Relaxed structures from a DFT study of the coincidence interface of Mo(110) with Si-terminated 3C-SiC(111)

They can include metastable forms and reference structures, such as a clean host or a free molecule. Learned potentials proposed many of the starting structures, and made any amorphous part.

A periodic cell (C70Mo70Si70), relaxed in r2SCAN with the first 32 atoms held:
210
Lattice="-2.7286 7.7175 -0.0017 -10.9142 0 -0.0089 2.8628 -5.1788 30.6744" pbc="T T T"
Mo -12.446 5.581 0.919
Mo -6.989 5.581 0.919
Mo -10.425 0.443 0.956
Mo -7.737 0.435 1.021
Mo -4.968 0.443 0.956
Mo -2.28 0.435 1.021
Mo -11.45 2.991 1.022
Mo -8.689 2.998 0.973
Mo -5.993 2.991 1.022
Mo -3.232 2.998 0.973
Mo -9.694 5.57 1.028
Mo -4.237 5.57 1.028
Si -8.173 -4.589 29.03
Si -2.716 -4.589 29.03
Si -8.141 1.6 29.012
Si -2.684 1.6 29.012
Si -5.406 -3.055 29.089
Si 0.051 -3.055 29.089
Si -8.135 -1.479 29.076
Si -2.678 -1.479 29.076
Si -5.426 0.073 29.079
Si 0.031 0.073 29.079
C -4.501 -4.602 29.549
C 0.956 -4.602 29.549
C -7.229 0.072 29.571
C -1.771 0.072 29.571
C -9.934 1.613 29.662
C -4.477 1.613 29.662
C -7.25 -3.035 29.791
C -1.793 -3.035 29.791
C -4.482 -1.482 29.765
C 0.975 -1.482 29.765
Mo -9.604 1.711 3.205
Mo -6.868 1.727 3.168
Mo -4.147 1.711 3.205
Mo -1.411 1.727 3.177
Mo -10.55 4.276 3.158
Mo -7.817 4.298 3.196
Mo -5.092 4.276 3.158
Mo -2.36 4.298 3.205
Mo -11.457 6.847 3.199
Mo -6 6.847 3.199
Mo -8.696 6.865 3.208
Mo -3.239 6.865 3.217
Mo -10.539 0.428 5.414
Mo -7.805 0.423 5.432
Mo -5.082 0.428 5.414
Mo -2.348 0.423 5.432
Mo -11.444 3 5.41
Mo -8.709 3.002 5.397
Mo -5.987 3 5.41
Mo -3.252 3.002 5.397
Mo -12.341 5.568 5.415
Mo -9.621 5.583 5.426
Mo -6.884 5.568 5.415
Mo -4.164 5.583 5.426
Mo -8.722 -0.854 7.626
Mo -5.979 -0.862 7.636
Mo -3.265 -0.854 7.626
Mo -0.522 -0.862 7.645
Mo -9.642 1.722 7.629
Mo -6.902 1.722 7.627
Mo -4.185 1.722 7.629
Mo -1.445 1.722 7.636
Mo -10.51 4.276 7.627
Mo -7.803 4.276 7.638
Mo -5.053 4.276 7.627
Mo -2.346 4.276 7.647
Mo -10.606 0.409 9.901
Mo -5.149 0.409 9.901
Mo -7.91 0.467 9.855
Mo -2.453 0.467 9.855
Mo -11.4 2.976 9.889
Mo -8.723 3.003 9.896
Mo -5.943 2.976 9.889
Mo -3.266 3.003 9.896
Mo -12.278 5.483 9.871
Mo -6.821 5.483 9.871
Mo -9.562 5.623 9.887
Mo -4.105 5.623 9.887
Mo -4.724 -1.44 12.111
Mo 0.733 -1.44 12.119
Mo -7.114 -0.071 12.112
Mo -1.657 -0.071 12.121
Mo -9.95 1.631 12.103
Mo -4.493 1.631 12.103
Mo -7.341 3.202 12.106
Mo -1.884 3.202 12.115
Mo -10.2 4.619 12.082
Mo -4.742 4.619 12.082
Si -8.248 -1.489 13.985
Si -2.791 -1.489 13.985
Si -5.494 0.058 14.026
Si -0.037 0.058 14.035
Si -8.221 1.591 13.985
Si -2.764 1.591 13.985
Si -10.98 3.133 13.991
Si -5.523 3.133 13.991
Si -8.264 4.691 13.984
Si -2.807 4.691 13.984
C -4.594 -1.492 14.637
C 0.863 -1.492 14.646
C -7.318 0.053 14.627
C -1.861 0.053 14.627
C -10.04 1.599 14.61
C -4.583 1.599 14.61
C -7.324 3.142 14.614
C -1.867 3.142 14.614
C -10.063 4.678 14.616
C -4.606 4.678 14.616
Si -4.581 -1.496 16.515
Si 0.876 -1.496 16.524
Si -7.312 0.051 16.511
Si -1.855 0.051 16.511
Si -10.035 1.596 16.501
Si -4.578 1.596 16.501
Si -7.311 3.139 16.5
Si -1.854 3.139 16.5
Si -10.043 4.681 16.502
Si -4.586 4.681 16.502
C -6.396 -1.495 17.118
C -0.939 -1.495 17.118
C -9.122 0.052 17.118
C -3.665 0.052 17.118
C -6.391 1.596 17.11
C -0.934 1.596 17.11
C -9.122 3.138 17.111
C -3.664 3.138 17.111
C -11.851 4.679 17.118
C -6.394 4.679 17.118
Si -9.115 -3.038 19.017
Si -3.658 -3.038 19.017
Si -6.388 -1.494 19.016
Si -0.931 -1.494 19.016
Si -9.115 0.052 19.015
Si -3.658 0.052 19.015
Si -6.385 1.595 19.011
Si -0.928 1.595 19.011
Si -9.115 3.138 19.011
Si -3.657 3.138 19.011
C -5.47 -3.037 19.629
C -0.013 -3.037 19.629
C -8.199 -1.493 19.629
C -2.742 -1.493 19.629
C -5.469 0.05 19.625
C -0.012 0.05 19.625
C -8.196 1.595 19.625
C -2.739 1.595 19.625
C -10.925 3.137 19.627
C -5.467 3.137 19.627
Si -5.463 -3.037 21.525
Si -0.006 -3.037 21.525
Si -8.192 -1.492 21.525
Si -2.735 -1.492 21.525
Si -5.462 0.05 21.522
Si -0.005 0.05 21.522
Si -8.188 1.594 21.521
Si -2.731 1.594 21.521
Si -10.918 3.138 21.523
Si -5.461 3.138 21.523
C -7.275 -3.035 22.14
C -1.818 -3.035 22.14
C -4.547 -1.494 22.137
C 0.911 -1.494 22.137
C -7.272 0.051 22.136
C -1.815 0.051 22.136
C -9.999 1.594 22.135
C -4.542 1.594 22.135
C -7.271 3.137 22.136
C -1.814 3.137 22.136
Si -7.268 -3.034 24.036
Si -1.811 -3.034 24.036
Si -4.541 -1.494 24.033
Si 0.917 -1.494 24.033
Si -7.265 0.051 24.032
Si -1.808 0.051 24.032
Si -9.99 1.594 24.031
Si -4.533 1.594 24.031
Si -7.264 3.137 24.031
Si -1.807 3.137 24.031
C -9.076 0.044 24.64
C -3.618 0.044 24.64
C -6.341 1.593 24.645
C -0.884 1.593 24.645
C -9.074 3.144 24.639
C -3.617 3.144 24.639
C -3.625 -3.037 24.652
C 1.833 -3.037 24.652
C -6.352 -1.491 24.653
C -0.894 -1.491 24.653
Si -9.067 0.047 26.535
Si -3.61 0.047 26.535
Si -6.338 1.589 26.541
Si -0.881 1.589 26.541
Si -9.064 3.14 26.532
Si -3.606 3.14 26.532
Si -3.618 -3.034 26.55
Si 1.839 -3.034 26.55
Si -6.344 -1.488 26.554
Si -0.887 -1.488 26.554
C -8.137 -4.575 27.146
C -2.68 -4.575 27.146
C -8.157 1.591 27.114
C -2.7 1.591 27.114
C -5.436 -3.023 27.176
C 0.021 -3.023 27.176
C -8.16 -1.504 27.171
C -2.703 -1.504 27.171
C -5.408 0.047 27.164
C 0.049 0.047 27.164

A slab (C70Mo72Si70, net moment 2 μB), relaxed in r2SCAN with the first 32 atoms held:
212
Lattice="-2.7286 7.7175 0 -10.9142 0 0 0 0 41.7785" pbc="T T F"
Si -8.188 1.596 21.529
Si -2.731 1.596 21.529
Si -10.949 3.125 21.546
Si -5.492 3.125 21.546
Si -10.931 0.07 21.596
Si -5.473 0.07 21.596
Si -8.182 4.659 21.607
Si -2.725 4.659 21.607
Si -10.911 6.235 21.594
Si -5.454 6.235 21.594
C -7.277 0.068 22.089
C -1.82 0.068 22.089
C -7.278 3.112 22.065
C -1.821 3.112 22.065
C -9.983 1.609 22.18
C -4.526 1.609 22.18
C -10.028 4.679 22.309
C -4.57 4.679 22.309
C -12.717 6.232 22.283
C -7.26 6.232 22.283
Mo -9.61 0.4 24.1
Mo -4.153 0.4 24.1
Mo -10.318 2.98 24.136
Mo -4.86 2.98 24.136
Mo -6.858 0.389 24.209
Mo -1.401 0.389 24.209
Mo -7.629 2.971 24.201
Mo -2.172 2.971 24.201
Mo -11.343 5.528 24.202
Mo -8.581 5.534 24.153
Mo -5.886 5.528 24.202
Mo -3.124 5.534 24.153
Si -5.552 0.047 6.525
Si -0.095 0.047 6.525
Si -8.279 1.587 6.526
Si -2.822 1.587 6.526
Si -11.007 3.135 6.522
Si -5.55 3.135 6.522
Si -8.279 4.677 6.522
Si -2.822 4.677 6.522
Si -11.008 6.224 6.527
Si -5.551 6.224 6.527
C -7.359 0.047 7.125
C -1.902 0.047 7.125
C -10.088 1.591 7.121
C -4.631 1.591 7.121
C -7.361 3.132 7.12
C -1.904 3.132 7.12
C -10.09 4.68 7.12
C -4.632 4.68 7.12
C -12.817 6.221 7.121
C -7.36 6.221 7.121
Si -7.352 0.047 9.022
Si -1.895 0.047 9.022
Si -10.081 1.591 9.02
Si -4.624 1.591 9.02
Si -7.353 3.133 9.02
Si -1.896 3.133 9.02
Si -10.082 4.678 9.02
Si -4.625 4.678 9.02
Si -12.81 6.221 9.021
Si -7.353 6.221 9.021
C -9.164 0.047 9.637
C -3.707 0.047 9.637
C -6.435 1.591 9.638
C -0.978 1.591 9.638
C -9.164 3.135 9.636
C -3.707 3.135 9.636
C -11.893 4.677 9.637
C -6.436 4.677 9.637
C -9.164 6.221 9.638
C -3.707 6.221 9.638
Si -9.157 0.047 11.529
Si -3.7 0.047 11.529
Si -6.428 1.591 11.53
Si -0.971 1.591 11.53
Si -9.157 3.134 11.529
Si -3.7 3.134 11.529
Si -11.886 4.677 11.53
Si -6.429 4.677 11.53
Si -9.157 6.221 11.53
Si -3.7 6.221 11.53
C -5.512 0.047 12.148
C -0.055 0.047 12.148
C -8.24 1.591 12.147
C -2.783 1.591 12.147
C -10.968 3.134 12.148
C -5.511 3.134 12.148
C -8.241 4.677 12.149
C -2.784 4.677 12.149
C -10.97 6.221 12.148
C -5.513 6.221 12.148
Si -5.505 0.047 14.039
Si -0.048 0.047 14.039
Si -8.233 1.59 14.039
Si -2.775 1.59 14.039
Si -10.962 3.134 14.039
Si -5.505 3.134 14.039
Si -8.235 4.677 14.04
Si -2.778 4.677 14.04
Si -10.963 6.221 14.04
Si -5.506 6.221 14.04
C -7.316 0.047 14.658
C -1.859 0.047 14.658
C -10.044 1.59 14.657
C -4.586 1.59 14.657
C -7.316 3.133 14.657
C -1.858 3.133 14.657
C -10.047 4.679 14.659
C -4.59 4.679 14.659
C -12.776 6.219 14.659
C -7.319 6.219 14.659
Si -7.31 0.047 16.549
Si -1.853 0.047 16.549
Si -10.035 1.59 16.548
Si -4.578 1.59 16.548
Si -7.309 3.133 16.548
Si -1.852 3.133 16.548
Si -12.771 6.22 16.55
Si -7.314 6.22 16.55
Si -10.041 4.68 16.551
Si -4.584 4.68 16.551
C -9.121 0.04 17.162
C -3.664 0.04 17.162
C -6.387 1.589 17.166
C -0.93 1.589 17.166
C -9.12 3.14 17.161
C -3.663 3.14 17.161
C -11.856 4.677 17.174
C -6.399 4.677 17.174
C -9.126 6.223 17.175
C -3.669 6.223 17.175
Si -9.11 3.136 19.049
Si -3.653 3.136 19.049
Si -9.114 0.043 19.052
Si -3.657 0.043 19.052
Si -6.385 1.586 19.058
Si -0.928 1.586 19.058
Si -11.85 4.679 19.067
Si -6.393 4.679 19.067
Si -9.119 6.226 19.071
Si -3.662 6.226 19.071
C -8.204 1.588 19.636
C -2.747 1.588 19.636
C -10.912 0.043 19.685
C -5.455 0.043 19.685
C -10.912 3.139 19.665
C -5.455 3.139 19.665
C -8.212 4.69 19.697
C -2.755 4.69 19.697
C -10.936 6.21 19.693
C -5.478 6.21 19.693
Mo -12.216 4.266 26.344
Mo -6.759 4.266 26.344
Mo -10.439 6.814 26.335
Mo -4.981 6.814 26.335
Mo -11.315 1.685 26.388
Mo -8.615 1.67 26.376
Mo -5.858 1.685 26.388
Mo -3.158 1.67 26.376
Mo -9.495 4.249 26.386
Mo -4.038 4.249 26.386
Mo -13.16 6.836 26.375
Mo -7.702 6.836 26.375
Mo -9.501 0.389 28.588
Mo -6.779 0.403 28.602
Mo -4.044 0.389 28.588
Mo -1.322 0.403 28.602
Mo -10.419 2.97 28.585
Mo -7.687 2.962 28.609
Mo -4.962 2.97 28.585
Mo -2.23 2.962 28.609
Mo -11.325 5.54 28.593
Mo -8.598 5.54 28.579
Mo -5.868 5.54 28.593
Mo -3.141 5.54 28.579
Mo -11.321 1.675 30.821
Mo -8.596 1.687 30.819
Mo -5.864 1.675 30.821
Mo -3.139 1.687 30.819
Mo -12.231 4.254 30.817
Mo -9.505 4.254 30.828
Mo -6.774 4.254 30.817
Mo -4.048 4.254 30.828
Mo -13.141 6.827 30.826
Mo -10.413 6.826 30.822
Mo -7.684 6.827 30.826
Mo -4.956 6.826 30.822
Mo -9.504 0.392 33.065
Mo -6.775 0.397 33.065
Mo -4.047 0.392 33.065
Mo -1.318 0.397 33.065
Mo -10.409 2.971 33.065
Mo -7.682 2.966 33.066
Mo -4.952 2.971 33.065
Mo -2.225 2.966 33.066
Mo -11.321 5.541 33.062
Mo -8.591 5.54 33.063
Mo -5.864 5.541 33.062
Mo -3.134 5.54 33.063
Mo -11.322 1.681 35.191
Mo -8.589 1.684 35.191
Mo -5.865 1.681 35.191
Mo -3.132 1.684 35.191
Mo -12.228 4.253 35.189
Mo -9.505 4.253 35.187
Mo -6.771 4.253 35.189
Mo -4.048 4.253 35.187
Mo -13.136 6.83 35.188
Mo -10.411 6.826 35.188
Mo -7.679 6.83 35.188
Mo -4.954 6.826 35.188
